Relaxed structures from a DFT study of these cases:
- Fe on Ga's site with added H near the interface of amorphous Al2O3 on amorphous InGaZnO4
- Fe on Ga's site near the interface of amorphous Al2O3 on amorphous InGaZnO4

They can include metastable forms and reference structures, such as a clean host or a free molecule. Learned potentials proposed many of the starting structures, and made any amorphous part.

A periodic cell (Al52FeGa19HIn20O158Zn20, charge -2), relaxed in r2SCAN:
271
Lattice="11 0 0 0 11 0 0 0 25.6374" pbc="T T T"
O 7.596 9.493 0.162
O 0.295 9.916 0.191
Ga 8.295 3.77 0.303
In 2.564 3.943 0.491
O 5.701 7.182 0.608
Zn 7.031 0.268 0.734
Zn 3.572 0.535 0.681
In 9.423 9.09 1.034
O 5.84 3.221 1.145
Ga 5.687 5.295 1.062
O 8.968 5.346 1.06
In 3.572 7.522 1.067
O 1.389 7.724 1.099
In 10.957 6.144 1.183
O 3.833 5.394 1.262
O 3.073 2.196 1.625
O 9.074 2.67 1.579
Zn 10.977 2.88 1.638
O 3.334 9.799 1.56
O 0.385 0.956 1.71
Zn 1.455 9.644 1.838
O 0.946 4.452 2.142
O 5.797 0.29 2.309
O 8.752 10.642 2.378
O 9.627 7.55 2.504
Ga 5.775 2.12 2.559
O 6.382 5.538 2.828
Zn 8.431 5.826 2.944
Ga 10.334 0.298 3.068
O 4.277 7.69 3.067
Ga 2.817 2.021 3.429
Zn 8.842 2.878 3.499
O 0.363 9.724 3.47
In 4.238 9.869 3.483
O 1.017 6.704 3.632
O 7.147 2.089 3.791
O 4.569 2.681 3.871
Zn 4.97 4.701 3.967
Ga 1.296 4.865 3.959
Ga 10.705 7.969 3.965
O 2.855 0.343 4.117
In 7.35 10.924 4.116
O 9.379 4.559 4.21
Zn 2.841 7.106 4.246
O 1.588 2.998 4.334
In 6.017 7.316 4.29
O 6.003 9.385 4.431
O 10.077 1.472 4.456
O 3.173 5.182 4.528
O 7.929 6.873 4.958
Zn 1.555 10.183 5.047
O 2.91 8.818 5.105
O 8.76 10.05 5.419
Ga 5.68 2.433 5.5
O 6.16 4.234 5.501
Zn 0.107 2.956 5.656
O 10.648 8.114 5.763
O 6.536 0.887 5.914
O 0.827 4.93 5.881
In 8.309 4.969 5.946
O 5.024 6.823 6.104
In 2.768 4.08 6.384
In 9.747 0.539 6.459
O 4.11 2.349 6.574
In 8.635 8.228 6.555
Zn 0.272 6.546 6.779
O 0.817 10.756 6.758
In 3.818 8.278 6.925
O 9.696 2.653 7.017
Zn 2.715 0.947 7.094
O 1.471 2.549 7.177
Zn 5.642 5.378 7.318
O 4.079 10.394 7.317
O 9.379 6.308 7.394
O 1.705 7.687 7.686
In 6.301 10.829 7.652
O 7.414 4.409 7.759
O 7.021 8.824 7.782
O 3.986 4.536 8.02
Ga 0.82 9.324 7.96
O 8.399 0.43 8.112
In 8.051 2.554 8.514
Ga 4.375 2.755 8.559
O 6.028 1.911 8.657
O 10.116 9.081 8.681
In 0.168 3.059 8.758
Zn 8.458 5.535 9.015
O 4.138 8.293 9.024
O 3.294 1.229 9.108
O 6.045 6.116 9.205
Ga 3.827 10.209 9.232
O 1.931 9.816 9.432
In 6.281 8.18 9.643
O 10.891 1.186 9.664
O 9.386 3.822 9.7
Zn 2.304 7.605 9.669
O 5.635 10.409 9.771
O 1.553 4.003 10.016
In 9.325 10.887 9.952
Zn 1.647 0.633 10.113
Ga 10.004 7.934 10.18
O 8.386 7.044 10.281
O 4.507 3.507 10.418
Ga 4.943 5.327 10.398
Zn 6.052 1.241 10.538
O 0.533 6.971 10.457
O 8.008 1.453 10.583
O 3.395 6.434 10.851
Ga 2.807 3.191 11.173
O 9.777 9.384 11.362
In 0.732 5.237 11.583
H 3.019 5.81 11.552
O 2.182 1.558 11.705
In 9.127 2.754 11.727
O 3.524 9.366 11.822
Zn 7.691 6.306 12.021
Fe 4.565 7.66 11.974
O 6.131 8.639 11.955
O 5.635 5.99 12.057
O 5.196 1.251 12.244
O 10.912 3.506 12.356
O 2.747 4.544 12.44
O 8.206 4.522 12.441
Zn 5.069 10.357 12.443
O 10.092 1 12.816
Ga 0.921 1.27 13.002
Ga 2.364 9.032 13.229
Ga 9.837 8.988 13.16
O 8.395 7.726 13.345
Zn 4.361 5.09 13.386
O 3.362 7.293 13.397
O 0.58 8.265 13.43
O 0.295 5.596 13.649
Ga 5.884 2.082 13.677
O 7.74 2.172 13.756
Ga 6.736 8.418 13.775
O 1.589 10.726 13.791
O 5.843 3.892 14.005
Al 0.028 3.929 14.146
Al 7.75 4.036 14.063
O 6.305 10.179 14.105
O 1.001 2.459 14.37
Al 0.612 6.963 14.63
O 9.536 9.93 14.7
In 9.293 1.06 14.798
O 9.408 3.675 14.908
O 7.516 5.546 15.066
O 3.143 9.204 15.059
Al 3.68 7.487 15.24
O 5.771 7.575 15.242
O 5.323 1.451 15.374
O 4.154 5.682 15.356
Al 1.961 10.434 15.515
O 2.006 6.725 15.624
O 10.272 7.24 15.725
Al 6.202 10.935 15.678
O 3.089 3.38 15.834
Al 5.858 5.665 15.807
Al 1.438 2.486 16.099
O 0.682 4.244 16.058
Al 2.482 5.034 16.06
Al 8.69 6.49 16.051
O 7.83 0.339 16.243
Al 9.88 8.973 16.185
O 2.273 0.947 16.297
O 0.56 9.658 16.346
Al 4.616 2.75 16.413
O 8.208 8.222 16.387
O 10.564 1.846 16.546
Al 9.809 3.533 16.708
O 5.766 4.08 16.774
O 5.561 9.738 16.794
Al 6.529 8.191 16.919
O 8.955 5.136 17.21
O 8.084 2.812 17.3
O 3.964 7.654 17.279
O 6.658 6.352 17.382
Al 7.288 4.344 17.628
Al 7.901 1.151 17.802
O 2.524 5.214 17.832
O 2.801 10.17 17.771
O 4.318 1.925 17.931
Al 4.235 9.285 17.85
Al 1.073 9.592 18.043
Al 2.671 1.028 18.139
O 1.581 2.568 18.052
Al 2.758 6.87 18.328
O 10.186 9.092 18.445
O 10.353 3.507 18.511
O 1.39 7.944 18.536
Al 10.904 1.768 18.6
Al 1.17 4.294 18.628
O 6.49 0.515 18.651
O 6.748 8.481 18.706
O 0.88 0.191 18.813
O 9.331 0.803 18.766
O 0.136 5.745 18.87
Al 7.219 6.776 19.147
Al 9.476 5.048 19.202
Al 10.717 7.435 19.233
O 7.489 4.744 19.343
O 8.961 6.841 19.321
Al 5.13 1.501 19.477
O 4.579 9.326 19.642
Al 9.501 10.275 19.622
Al 6.397 9.949 19.791
O 3.352 0.89 19.901
O 3.473 6.731 19.94
O 1.888 4.239 20.329
O 5.959 6.378 20.344
O 0.463 1.908 20.425
O 6.009 2.792 20.441
O 8.019 10.143 20.491
Al 0.994 0.195 20.696
Al 4.864 7.753 20.748
Al 6.168 4.613 20.783
O 2.082 9.75 20.824
O 5.586 0.339 20.876
O 9.788 4.706 20.928
Al 3.772 10.458 20.947
O 0.128 7.48 20.963
O 10.472 10.341 21.049
Al 2.961 5.465 21.05
Al 1.303 2.993 21.463
O 6.228 8.761 21.453
O 4.386 4.553 21.61
Al 6.612 1.648 21.817
Al 0.067 5.787 21.796
Al 1.677 8.175 21.756
O 3.626 8.253 21.994
O 1.836 6.283 22.137
Al 7.608 9.61 22.131
O 8.277 2.335 22.23
O 7.201 4.852 22.287
Al 8.885 4.197 22.379
O 1.02 0.462 22.508
O 2.701 2.452 22.478
O 0.454 3.982 22.623
O 3.881 10.929 22.75
Al 4.15 3.363 22.907
Al 10.623 10.239 22.853
O 6.994 0.094 22.988
O 9.08 9.075 22.969
O 5.62 2.398 23.107
O 9.789 5.952 23.057
O 0.781 8.854 23.246
Al 2.483 0.854 23.297
O 5.031 6.428 23.529
Al 4.156 7.9 23.622
Al 6.584 5.758 23.695
Al 5.363 10.824 23.747
Al 9.284 7.463 23.755
Al 8.724 1.736 23.861
O 10.011 0.535 24.146
O 9.321 3.553 24.171
O 7.581 7.17 24.163
O 5.369 9.113 24.226
Al 0.107 3.943 24.322
O 4.059 3.471 24.665
O 2.832 8.035 24.734
O 2.164 0.55 24.953
Al 5.715 2.631 25.012
Al 1.051 8.389 24.995
O 6.695 4.606 25.069
O 5.203 0.813 25.211
O 7.514 1.954 25.155
O 0.993 5.163 25.193
O 10.278 7.664 25.201
Al 6.572 8.23 25.189
O 0.578 2.576 25.32
Al 0.456 0.745 25.491

A periodic cell (Al52FeGa19HIn20O158Zn20, charge +1, net moment 5 μB), relaxed in r2SCAN:
271
Lattice="11 0 0 0 11 0 0 0 25.6374" pbc="T T T"
O 7.572 9.491 0.226
O 0.275 9.925 0.244
Ga 8.296 3.76 0.317
In 2.571 3.957 0.502
Zn 6.946 0.263 0.687
Zn 3.548 0.549 0.683
O 5.699 7.196 0.66
Ga 5.691 5.31 1.078
O 8.964 5.338 1.098
In 3.572 7.52 1.09
O 1.385 7.728 1.142
In 9.408 9.096 1.055
O 5.85 3.239 1.179
In 10.945 6.149 1.167
O 3.838 5.391 1.331
O 9.084 2.671 1.614
Zn 10.988 2.903 1.646
O 3.338 9.829 1.612
O 0.409 0.978 1.747
O 3.086 2.208 1.653
Zn 1.461 9.652 1.844
O 0.929 4.485 2.186
O 5.827 0.298 2.362
O 9.639 7.55 2.539
O 8.79 10.61 2.465
Ga 5.79 2.131 2.578
O 6.39 5.567 2.869
Zn 8.444 5.821 2.954
Ga 10.363 0.313 3.089
O 4.288 7.708 3.099
Ga 2.837 2.031 3.447
Zn 8.85 2.889 3.511
O 0.396 9.739 3.502
In 4.264 9.891 3.506
O 1.049 6.724 3.727
O 7.15 2.115 3.836
O 4.589 2.699 3.899
Zn 4.974 4.708 3.963
Ga 1.335 4.882 3.981
Ga 10.73 7.99 3.973
In 7.368 10.933 4.125
O 2.912 0.381 4.205
O 9.358 4.562 4.263
Zn 2.869 7.129 4.286
In 6.027 7.333 4.289
O 1.621 3.018 4.361
O 10.098 1.476 4.492
O 6.021 9.397 4.472
O 3.201 5.197 4.589
O 7.919 6.903 5.007
Zn 1.589 10.19 5.041
O 2.95 8.842 5.144
Ga 5.726 2.445 5.496
O 6.162 4.26 5.537
O 8.75 10.074 5.481
Zn 0.126 2.957 5.656
O 10.644 8.142 5.776
O 6.582 0.909 5.944
O 0.851 4.918 5.922
In 8.283 5 5.964
O 5.043 6.839 6.125
In 2.795 4.076 6.411
In 9.759 0.552 6.483
O 4.155 2.369 6.606
In 8.652 8.248 6.581
Zn 0.275 6.551 6.731
O 0.82 10.765 6.736
O 9.732 2.635 7.037
In 3.869 8.295 6.951
Zn 2.748 0.942 7.058
O 1.509 2.531 7.169
Zn 5.66 5.389 7.328
O 4.142 10.396 7.304
O 9.393 6.318 7.395
O 1.73 7.705 7.615
In 6.355 10.833 7.664
O 7.434 4.422 7.792
O 7.03 8.826 7.792
Ga 0.801 9.32 7.906
O 8.431 0.426 8.149
O 4.009 4.53 8.095
In 8.081 2.557 8.525
Ga 4.406 2.696 8.562
O 10.105 9.069 8.633
O 6.072 1.875 8.66
In 0.224 3.033 8.764
Zn 8.531 5.516 9.022
O 3.314 1.164 9.105
O 4.172 8.332 9.095
O 5.927 6.136 9.209
Ga 3.866 10.239 9.2
O 1.944 9.772 9.371
O 10.938 1.121 9.551
Zn 2.207 7.614 9.569
In 6.314 8.158 9.644
O 9.443 3.817 9.658
O 5.681 10.392 9.815
O 1.669 3.859 10.001
In 9.349 10.932 9.999
Zn 1.643 0.548 10.111
Ga 9.957 7.915 10.127
Ga 4.637 5.267 10.171
O 8.298 7.072 10.22
O 4.53 3.403 10.392
O 0.455 6.93 10.371
Zn 6.107 1.257 10.563
O 8.057 1.51 10.594
O 3.145 6.35 10.693
Ga 2.877 3.018 11.204
O 9.743 9.369 11.311
In 1.111 5.281 11.519
O 2.192 1.404 11.714
In 9.187 2.845 11.732
Fe 4.22 7.501 11.818
O 5.431 5.92 11.913
Zn 7.516 6.27 11.942
O 3.378 9.336 11.919
O 5.92 8.493 11.955
O 5.234 1.208 12.255
O 10.931 3.712 12.294
O 8.111 4.535 12.386
Zn 5.029 10.314 12.41
O 2.834 4.288 12.521
O 10.126 1.071 12.751
Ga 0.936 1.306 13.042
Ga 9.765 8.94 13.107
O 8.3 7.728 13.217
Zn 4.469 4.789 13.301
Ga 2.182 9.221 13.302
H 2.684 6.386 13.401
O 3.21 7.204 13.449
O 0.534 8.285 13.429
O 0.701 5.651 13.638
Ga 5.977 1.999 13.701
O 7.824 2.186 13.778
Ga 6.695 8.428 13.77
O 5.907 3.812 14.021
O 1.504 10.806 13.958
Al 0.1 4.042 14.085
Al 7.782 4.072 14.055
O 6.273 10.187 14.075
O 1.027 2.555 14.326
O 9.488 9.925 14.607
Al 0.618 7.004 14.691
In 9.334 1.051 14.787
O 9.46 3.865 14.838
O 7.454 5.594 15.02
O 3.099 9.183 15.002
O 5.696 7.615 15.204
O 4.125 5.696 15.321
O 5.343 1.441 15.385
Al 3.674 7.508 15.395
O 10.186 7.237 15.643
O 1.991 6.791 15.733
Al 1.989 10.428 15.686
Al 6.207 10.921 15.685
O 3.09 3.404 15.843
Al 5.822 5.673 15.817
Al 1.423 2.53 16.077
O 0.686 4.292 16.066
Al 2.472 5.05 16.087
Al 8.612 6.494 16.065
Al 9.817 8.989 16.1
O 7.85 0.29 16.233
O 2.266 1.009 16.311
O 8.161 8.257 16.341
O 10.544 1.889 16.439
Al 4.607 2.75 16.417
O 0.483 9.652 16.36
Al 9.819 3.582 16.659
O 5.751 4.097 16.772
O 5.513 9.747 16.788
Al 6.5 8.221 16.937
O 8.079 2.795 17.227
O 8.912 5.14 17.194
O 6.643 6.401 17.349
O 3.956 7.672 17.303
Al 7.281 4.3 17.63
O 2.732 10.143 17.635
Al 7.906 1.144 17.78
O 4.303 1.934 17.935
O 2.526 5.224 17.858
Al 4.2 9.317 17.879
Al 2.638 1.068 18.148
O 1.54 2.594 18.057
Al 0.982 9.586 18.077
Al 2.73 6.881 18.359
O 10.318 3.517 18.489
O 10.172 9.103 18.526
O 6.488 0.528 18.645
Al 1.155 4.317 18.643
O 1.372 7.958 18.569
Al 10.894 1.799 18.654
O 6.731 8.504 18.713
O 0.892 0.212 18.819
O 9.337 0.816 18.755
O 0.112 5.756 18.874
Al 7.196 6.787 19.146
Al 9.454 5.052 19.212
O 7.463 4.744 19.33
O 8.936 6.842 19.319
Al 10.688 7.443 19.272
Al 5.123 1.513 19.479
O 4.546 9.348 19.646
Al 9.476 10.302 19.656
Al 6.382 9.969 19.806
O 3.337 0.88 19.883
O 3.456 6.748 19.963
O 1.869 4.256 20.349
O 5.945 6.391 20.349
O 0.453 1.922 20.445
O 5.992 2.804 20.457
O 7.995 10.179 20.517
Al 0.982 0.205 20.719
Al 6.15 4.626 20.795
Al 4.846 7.764 20.764
O 2.067 9.761 20.849
O 5.567 0.354 20.883
O 9.77 4.718 20.94
O 0.105 7.483 20.998
Al 3.757 10.475 20.965
Al 2.946 5.479 21.073
O 10.453 10.368 21.076
Al 1.293 3.008 21.484
O 6.205 8.782 21.46
O 4.376 4.576 21.639
Al 6.599 1.664 21.829
Al 0.054 5.792 21.818
Al 1.661 8.181 21.779
O 3.614 8.26 22.019
Al 7.59 9.623 22.148
O 1.822 6.291 22.166
O 8.267 2.349 22.256
O 7.188 4.863 22.303
Al 8.873 4.204 22.394
O 1.001 0.48 22.532
O 2.69 2.467 22.503
O 0.43 3.985 22.642
O 3.867 10.946 22.769
Al 4.141 3.378 22.926
Al 10.609 10.252 22.873
O 6.982 0.109 23.013
O 9.063 9.088 22.996
O 5.609 2.406 23.134
O 9.781 5.949 23.091
Al 2.467 0.866 23.315
O 0.767 8.868 23.279
O 5.025 6.447 23.597
Al 4.144 7.917 23.647
Al 6.58 5.768 23.712
Al 9.277 7.471 23.769
Al 5.347 10.839 23.756
Al 8.709 1.737 23.88
O 10.002 0.543 24.189
O 9.313 3.553 24.213
O 7.578 7.176 24.198
Al 0.099 3.947 24.339
O 5.359 9.132 24.257
O 4.057 3.486 24.693
O 2.828 8.057 24.779
O 2.145 0.544 24.974
Al 5.714 2.657 25.027
Al 1.043 8.405 25.019
O 6.692 4.616 25.099
O 5.197 0.822 25.242
O 7.504 1.963 25.187
O 0.996 5.163 25.218
O 10.267 7.673 25.234
Al 6.558 8.232 25.209
O 0.587 2.59 25.352
Al 0.441 0.756 25.51

A periodic cell (Al52FeGa19HIn20O158Zn20, charge -1, net moment 3 μB), relaxed in r2SCAN:
271
Lattice="11 0 0 0 11 0 0 0 25.6374" pbc="T T T"
O 7.576 9.492 0.197
O 0.285 9.923 0.21
Ga 8.287 3.764 0.307
In 2.556 3.953 0.489
O 5.693 7.185 0.629
Zn 6.974 0.268 0.707
Zn 3.558 0.55 0.692
In 9.411 9.099 1.042
Ga 5.679 5.301 1.071
O 8.95 5.344 1.075
In 3.566 7.522 1.079
O 1.381 7.727 1.12
O 5.833 3.235 1.16
In 10.938 6.15 1.177
O 3.825 5.395 1.287
O 3.073 2.213 1.638
O 9.073 2.675 1.594
Zn 10.977 2.895 1.641
O 3.331 9.815 1.582
O 0.389 0.97 1.723
Zn 1.453 9.651 1.839
O 0.926 4.475 2.16
O 5.8 0.3 2.332
O 8.764 10.629 2.417
O 9.625 7.552 2.519
Ga 5.774 2.131 2.568
O 6.377 5.554 2.847
Zn 8.426 5.826 2.947
Ga 10.342 0.308 3.073
O 4.277 7.701 3.079
Ga 2.819 2.035 3.438
Zn 8.84 2.888 3.504
O 0.372 9.735 3.481
In 4.24 9.884 3.493
O 1.028 6.722 3.675
O 7.144 2.103 3.805
O 4.572 2.693 3.885
Zn 4.972 4.708 3.977
Ga 1.309 4.881 3.965
Ga 10.709 7.983 3.967
O 2.865 0.365 4.146
In 7.351 10.932 4.118
O 9.356 4.566 4.235
O 1.589 3.015 4.336
Zn 2.851 7.121 4.267
In 6.016 7.33 4.287
O 6.004 9.395 4.444
O 10.079 1.476 4.464
O 3.181 5.192 4.55
O 7.918 6.899 4.981
Zn 1.561 10.192 5.047
O 2.925 8.84 5.112
O 8.747 10.064 5.445
Ga 5.693 2.44 5.503
O 6.16 4.245 5.521
Zn 0.099 2.97 5.647
O 10.637 8.136 5.764
O 6.545 0.895 5.92
O 0.832 4.933 5.894
In 8.279 4.996 5.953
O 5.024 6.838 6.107
In 2.77 4.086 6.394
In 9.749 0.547 6.463
O 4.12 2.365 6.584
In 8.638 8.247 6.577
O 0.804 10.757 6.749
Zn 0.276 6.561 6.753
In 3.842 8.307 6.928
O 9.702 2.641 7.011
Zn 2.717 0.957 7.078
O 1.473 2.535 7.146
O 4.093 10.427 7.29
Zn 5.638 5.415 7.354
O 9.389 6.32 7.382
O 1.721 7.707 7.636
In 6.319 10.841 7.661
O 7.413 4.447 7.784
O 7.018 8.835 7.801
Ga 0.805 9.321 7.944
O 3.98 4.542 8.04
O 8.407 0.433 8.12
In 8.063 2.566 8.494
O 6.052 1.902 8.627
Ga 4.389 2.744 8.551
O 10.097 9.075 8.654
In 0.224 3.032 8.768
Zn 8.52 5.53 9.009
O 4.154 8.355 9.032
O 3.288 1.217 9.124
O 5.911 6.144 9.229
Ga 3.833 10.262 9.194
O 1.935 9.803 9.4
O 10.893 1.154 9.631
O 9.426 3.815 9.629
Zn 2.297 7.598 9.606
In 6.278 8.175 9.661
O 5.631 10.445 9.795
O 1.715 3.807 9.984
In 9.312 10.895 9.96
Zn 1.612 0.567 10.144
Ga 9.98 7.905 10.148
O 8.33 7.05 10.237
Ga 4.668 5.333 10.298
O 4.572 3.442 10.381
O 0.492 6.946 10.38
Zn 6.085 1.298 10.542
O 8.044 1.496 10.591
O 3.131 6.312 10.774
Ga 2.933 2.981 11.187
O 9.766 9.369 11.333
In 1.26 5.303 11.479
O 2.207 1.396 11.75
In 9.218 2.843 11.66
Zn 7.576 6.25 11.945
O 6.096 8.621 11.899
O 5.525 5.938 11.977
Fe 4.406 7.61 11.956
O 3.423 9.404 11.951
O 10.953 3.772 12.185
O 5.257 1.259 12.268
O 8.156 4.501 12.409
Zn 5.068 10.359 12.404
O 2.88 4.208 12.546
O 10.156 1.162 12.813
Ga 0.978 1.324 13.096
Ga 9.779 8.905 13.113
Zn 4.48 4.833 13.303
O 8.33 7.686 13.275
Ga 2.223 9.194 13.31
H 2.596 6.439 13.398
O 3.139 7.237 13.5
O 0.546 8.273 13.468
Ga 5.98 2.031 13.727
O 0.776 5.612 13.704
Ga 6.701 8.426 13.74
O 7.823 2.197 13.871
Al 0.06 4.035 13.927
O 1.495 10.792 13.975
O 5.917 3.841 14.053
Al 7.809 4.063 14.075
O 6.293 10.187 14.094
O 1.028 2.635 14.357
O 9.492 9.917 14.603
Al 0.649 6.99 14.721
In 9.337 1.038 14.805
O 9.524 3.921 14.847
O 3.1 9.192 15.05
O 7.474 5.571 15.052
O 5.716 7.604 15.218
O 4.125 5.693 15.332
O 5.344 1.44 15.406
Al 3.664 7.5 15.381
O 10.206 7.227 15.659
Al 1.972 10.423 15.693
Al 6.219 10.92 15.691
Al 5.827 5.657 15.81
O 1.989 6.785 15.814
O 3.085 3.396 15.876
Al 1.411 2.534 16.118
Al 2.501 5.05 16.13
Al 8.634 6.483 16.069
Al 9.817 8.977 16.086
O 7.861 0.269 16.256
O 2.251 1.003 16.321
O 10.545 1.885 16.433
Al 4.605 2.741 16.436
O 0.72 4.275 16.383
O 8.176 8.239 16.367
O 0.471 9.653 16.386
Al 9.859 3.591 16.674
O 5.743 4.088 16.791
O 5.525 9.751 16.798
Al 6.497 8.206 16.926
O 8.08 2.792 17.216
O 8.922 5.135 17.213
O 3.979 7.679 17.308
O 6.643 6.383 17.361
Al 7.286 4.299 17.624
O 2.728 10.146 17.667
Al 7.914 1.146 17.787
O 4.297 1.912 17.948
O 2.612 5.222 17.9
Al 4.205 9.323 17.872
O 1.54 2.544 18.113
Al 0.977 9.576 18.099
Al 2.633 1.047 18.166
Al 2.749 6.891 18.354
O 10.29 3.487 18.526
Al 1.134 4.326 18.507
O 1.378 7.948 18.579
O 10.177 9.087 18.559
O 6.495 0.527 18.653
Al 10.896 1.795 18.708
O 6.737 8.495 18.71
O 9.336 0.811 18.772
O 0.098 5.754 18.84
O 0.874 0.191 18.854
Al 7.196 6.779 19.14
Al 9.455 5.037 19.215
O 7.46 4.724 19.333
O 8.93 6.828 19.342
Al 10.686 7.426 19.272
Al 5.119 1.494 19.487
O 4.555 9.344 19.644
Al 9.482 10.295 19.668
Al 6.388 9.96 19.799
O 3.338 0.858 19.902
O 3.46 6.769 19.97
O 1.833 4.273 20.306
O 5.945 6.38 20.342
O 0.437 1.899 20.491
O 5.988 2.789 20.454
O 7.996 10.171 20.52
Al 0.979 0.186 20.744
Al 6.147 4.614 20.778
Al 4.853 7.756 20.763
O 2.058 9.741 20.846
O 5.574 0.339 20.888
O 9.774 4.705 20.944
Al 2.936 5.466 21.031
O 0.109 7.459 20.996
Al 3.753 10.442 20.976
O 10.444 10.359 21.097
Al 1.299 3.031 21.452
O 6.215 8.766 21.459
O 4.364 4.56 21.604
Al 6.596 1.652 21.824
Al 0.067 5.773 21.816
Al 1.662 8.164 21.773
O 3.627 8.292 22.012
Al 7.591 9.616 22.149
O 8.261 2.339 22.244
O 1.844 6.287 22.155
O 7.181 4.856 22.29
Al 8.863 4.199 22.386
O 2.685 2.46 22.475
O 1.013 0.437 22.555
O 0.458 3.998 22.637
O 3.871 10.946 22.771
Al 4.135 3.373 22.904
Al 10.608 10.233 22.888
O 6.983 0.102 23.012
O 9.059 9.077 22.998
O 5.604 2.405 23.119
O 9.784 5.941 23.085
Al 2.474 0.872 23.315
O 0.759 8.837 23.269
O 5.019 6.441 23.548
Al 4.146 7.913 23.635
Al 6.571 5.762 23.697
Al 9.277 7.459 23.766
Al 5.35 10.834 23.76
Al 8.706 1.734 23.87
O 9.995 0.54 24.18
O 9.31 3.551 24.186
O 7.572 7.167 24.181
O 5.361 9.124 24.246
Al 0.093 3.956 24.328
O 4.044 3.481 24.669
O 2.827 8.046 24.758
O 2.157 0.567 24.976
Al 5.705 2.654 25.015
Al 1.042 8.39 25.01
O 6.68 4.607 25.076
O 5.197 0.824 25.231
O 7.5 1.964 25.172
O 0.982 5.174 25.206
O 10.261 7.668 25.226
Al 6.562 8.229 25.2
O 0.575 2.592 25.333
Al 0.445 0.757 25.499
